Relaxed crystal structures

Sr6In2NF (I4/mmm), relaxed in r2SCAN:
{"group": "I4/mmm", "cell": {"a": 7.354, "c": 10.956}, "sites": [["Sr", "4e", 0, 0, 0.2355], ["Sr", "8h", 0.2433, 0.2433, 0], ["In", "4d", 0, 0.5, 0.25], ["N", "2a", 0, 0, 0], ["F", "2b", 0, 0, 0.5]]}

Ni4Pt2In2N (P4/mmm), relaxed in r2SCAN:
{"group": "P4/mmm", "cell": {"a": 3.886, "c": 7.783}, "sites": [["N", "1c", 0.5, 0.5, 0], ["Ni", "2f", 0, 0.5, 0], ["Ni", "2h", 0.5, 0.5, 0.2388], ["In", "2g", 0, 0, 0.2465], ["Pt", "2e", 0, 0.5, 0.5]]}

CaNi6InN2 (Fm-3m), relaxed in r2SCAN:
{"group": "Fm-3m", "cell": {"a": 7.737}, "sites": [["In", "4a", 0, 0, 0], ["Ca", "4b", 0.5, 0.5, 0.5], ["N", "8c", 0.25, 0.25, 0.25], ["Ni", "24d", 0, 0.25, 0.25]]}

Ni4Pd2In2N (P4/mmm), relaxed in r2SCAN:
{"group": "P4/mmm", "cell": {"a": 3.873, "c": 7.783}, "sites": [["N", "1c", 0.5, 0.5, 0], ["Ni", "2f", 0, 0.5, 0], ["Ni", "2h", 0.5, 0.5, 0.2374], ["In", "2g", 0, 0, 0.2504], ["Pd", "2e", 0, 0.5, 0.5]]}

Ni4Pd2In2N (I4/mmm), relaxed in r2SCAN:
{"group": "I4/mmm", "cell": {"a": 3.887, "c": 15.476}, "sites": [["N", "2a", 0, 0, 0], ["Ni", "4c", 0, 0.5, 0], ["Ni", "4e", 0, 0, 0.1187], ["In", "4e", 0, 0, 0.3742], ["Pd", "4d", 0, 0.5, 0.25]]}

Ni7Pt4Zn2In3N2 (P4/mmm), relaxed in r2SCAN:
{"group": "P4/mmm", "cell": {"a": 3.9, "c": 15.206}, "sites": [["In", "1a", 0, 0, 0], ["Ni", "1c", 0.5, 0.5, 0], ["N", "2h", 0.5, 0.5, 0.1247], ["Ni", "4i", 0, 0.5, 0.125], ["Ni", "2h", 0.5, 0.5, 0.2463], ["In", "2g", 0, 0, 0.251], ["Pt", "4i", 0, 0.5, 0.3811], ["Zn", "1b", 0, 0, 0.5], ["Zn", "1d", 0.5, 0.5, 0.5]]}

Ni10Pd5In5N3 (P4/mmm), relaxed in r2SCAN:
{"group": "P4/mmm", "cell": {"a": 3.865, "c": 19.677}, "sites": [["N", "1c", 0.5, 0.5, 0], ["Ni", "2f", 0, 0.5, 0], ["Ni", "2h", 0.5, 0.5, 0.0975], ["In", "2g", 0, 0, 0.0973], ["N", "2h", 0.5, 0.5, 0.1939], ["Ni", "4i", 0, 0.5, 0.1941], ["Ni", "2h", 0.5, 0.5, 0.2883], ["In", "2g", 0, 0, 0.2951], ["Pd", "4i", 0, 0.5, 0.3929], ["In", "1b", 0, 0, 0.5], ["Pd", "1d", 0.5, 0.5, 0.5]]}

Ni13Pd5In6N4 (P4/mmm), relaxed in r2SCAN:
{"group": "P4/mmm", "cell": {"a": 3.862, "c": 23.497}, "sites": [["In", "1a", 0, 0, 0], ["Ni", "1c", 0.5, 0.5, 0], ["N", "2h", 0.5, 0.5, 0.0811], ["Ni", "4i", 0, 0.5, 0.0812], ["Ni", "2h", 0.5, 0.5, 0.1629], ["In", "2g", 0, 0, 0.1626], ["N", "2h", 0.5, 0.5, 0.2435], ["Ni", "4i", 0, 0.5, 0.2437], ["Ni", "2h", 0.5, 0.5, 0.3225], ["In", "2g", 0, 0, 0.3282], ["Pd", "4i", 0, 0.5, 0.4102], ["In", "1b", 0, 0, 0.5], ["Pd", "1d", 0.5, 0.5, 0.5]]}

Ni13Pd4Zn2In5N4 (P4/mmm), relaxed in r2SCAN:
{"group": "P4/mmm", "cell": {"a": 3.877, "c": 22.767}, "sites": [["In", "1a", 0, 0, 0], ["Ni", "1c", 0.5, 0.5, 0], ["N", "2h", 0.5, 0.5, 0.0833], ["Ni", "4i", 0, 0.5, 0.0834], ["Ni", "2h", 0.5, 0.5, 0.1675], ["In", "2g", 0, 0, 0.1672], ["N", "2h", 0.5, 0.5, 0.2504], ["Ni", "4i", 0, 0.5, 0.2508], ["Ni", "2h", 0.5, 0.5, 0.3317], ["In", "2g", 0, 0, 0.3367], ["Pd", "4i", 0, 0.5, 0.4225], ["Zn", "1b", 0, 0, 0.5], ["Zn", "1d", 0.5, 0.5, 0.5]]}

Ni13Pd4PtIn6N4 (Pmm2), relaxed in r2SCAN:
{"group": "Pmm2", "cell": {"a": 3.864, "b": 3.868, "c": 23.469}, "sites": [["In", "1a", 0, 0, 0], ["Ni", "1d", 0.5, 0.5, 0], ["N", "1d", 0.5, 0.5, 0.0811], ["N", "1d", 0.5, 0.5, 0.9189], ["Ni", "1b", 0, 0.5, 0.0812], ["Ni", "1c", 0.5, 0, 0.0812], ["Ni", "1b", 0, 0.5, 0.9189], ["Ni", "1c", 0.5, 0, 0.9188], ["Ni", "1d", 0.5, 0.5, 0.163], ["Ni", "1d", 0.5, 0.5, 0.837], ["In", "1a", 0, 0, 0.1626], ["In", "1a", 0, 0, 0.8374], ["N", "1d", 0.5, 0.5, 0.2436], ["N", "1d", 0.5, 0.5, 0.7565], ["Ni", "1b", 0, 0.5, 0.2439], ["Ni", "1c", 0.5, 0, 0.2437], ["Ni", "1b", 0, 0.5, 0.7562], ["Ni", "1c", 0.5, 0, 0.7563], ["Ni", "1d", 0.5, 0.5, 0.323], ["Ni", "1d", 0.5, 0.5, 0.6774], ["In", "1a", 0, 0, 0.3274], ["In", "1a", 0, 0, 0.6718], ["Pt", "1b", 0, 0.5, 0.4096], ["Pd", "1c", 0.5, 0, 0.4103], ["Pd", "1b", 0, 0.5, 0.5898], ["Pd", "1c", 0.5, 0, 0.5898], ["In", "1a", 0, 0, 0.5005], ["Pd", "1d", 0.5, 0.5, 0.4995]]}

Ni13Pd4PtIn6N4 (P4/mmm), relaxed in r2SCAN:
{"group": "P4/mmm", "cell": {"a": 3.865, "c": 23.49}, "sites": [["In", "1a", 0, 0, 0], ["Ni", "1c", 0.5, 0.5, 0], ["N", "2h", 0.5, 0.5, 0.081], ["Ni", "4i", 0, 0.5, 0.0811], ["Ni", "2h", 0.5, 0.5, 0.1629], ["In", "2g", 0, 0, 0.1626], ["N", "2h", 0.5, 0.5, 0.2433], ["Ni", "4i", 0, 0.5, 0.2436], ["Ni", "2h", 0.5, 0.5, 0.3224], ["In", "2g", 0, 0, 0.3281], ["Pd", "4i", 0, 0.5, 0.4098], ["In", "1b", 0, 0, 0.5], ["Pt", "1d", 0.5, 0.5, 0.5]]}
